Relaxed surfaces of LaV3O9 (P21/m)

Miller indices refer to the conventional cell with roughly a = 5.1 Å, b = 9.6 Å, c = 7.5 Å, beta = 99.8°. A slab's termination, or an adsorbate's site, needn't be the most stable one. Unless it was free, the lattice is the bulk crystal's, which may come from another functional.

A (101) slab (6 La, 54 O and 18 V atoms), relaxed in r2SCAN:
78
Lattice="9.4893 0 0 0 9.6575 0 0 0 27.9555" pbc="T T F"
O 0.132 2.614 7.785
O 4.613 2.614 7.785
O 7.117 2.285 8.635
O 7.117 8.244 8.811
V 5.43 2.68 9.127
V 8.804 2.68 9.127
O 2.372 4.591 9.466
O 5.654 4.335 9.552
O 8.58 4.335 9.552
V 7.117 9.459 9.932
O 5.604 0.778 9.998
O 8.63 0.778 9.998
La 7.117 6.012 10.026
O 0.877 2.365 10.425
O 3.867 2.365 10.425
O 1.034 8.659 10.461
O 3.711 8.659 10.461
V 2.372 3.374 10.585
La 2.372 6.62 10.787
V 0.677 0.473 11.136
V 4.067 0.473 11.136
O 7.117 8.547 11.326
O 0.004 6.201 11.56
O 4.741 6.201 11.56
O 2.372 0.811 11.834
O 2.372 4.308 11.962
O 7.117 2.162 12.253
O 7.117 5.442 12.42
O 4.814 0.233 12.59
O 9.42 0.233 12.59
V 5.421 5.933 13.052
V 8.813 5.933 13.052
O 2.372 7.546 13.133
V 7.117 3.171 13.516
O 5.558 4.051 13.736
O 8.676 4.051 13.736
O 5.809 7.359 13.714
O 8.425 7.359 13.714
La 7.117 9.441 13.699
O 1.064 2.298 14.241
O 3.681 2.298 14.241
O 0.814 5.606 14.22
O 3.931 5.606 14.22
La 2.372 0.217 14.257
V 2.372 6.487 14.44
O 7.117 2.112 14.822
V 0.676 3.724 14.904
V 4.068 3.724 14.904
O 0.07 9.425 15.365
O 4.675 9.425 15.365
O 2.372 4.216 15.535
O 2.372 7.495 15.702
O 7.117 5.349 15.994
O 7.117 8.847 16.122
O 4.749 3.456 16.395
O 9.485 3.456 16.395
O 2.372 1.11 16.629
V 5.422 9.185 16.82
V 8.812 9.185 16.82
La 7.117 3.038 17.169
V 7.117 6.284 17.37
O 5.778 0.998 17.494
O 8.456 0.998 17.494
O 5.622 7.292 17.53
O 8.612 7.292 17.53
La 2.372 3.646 17.929
V 2.372 0.198 18.024
O 0.86 8.879 17.957
O 3.885 8.879 17.957
O 0.91 5.322 18.404
O 3.835 5.322 18.404
O 7.117 5.067 18.489
V 0.685 6.977 18.828
V 4.059 6.977 18.828
O 2.372 1.414 19.144
O 2.372 7.373 19.321
O 4.877 7.043 20.171
O 9.357 7.043 20.171
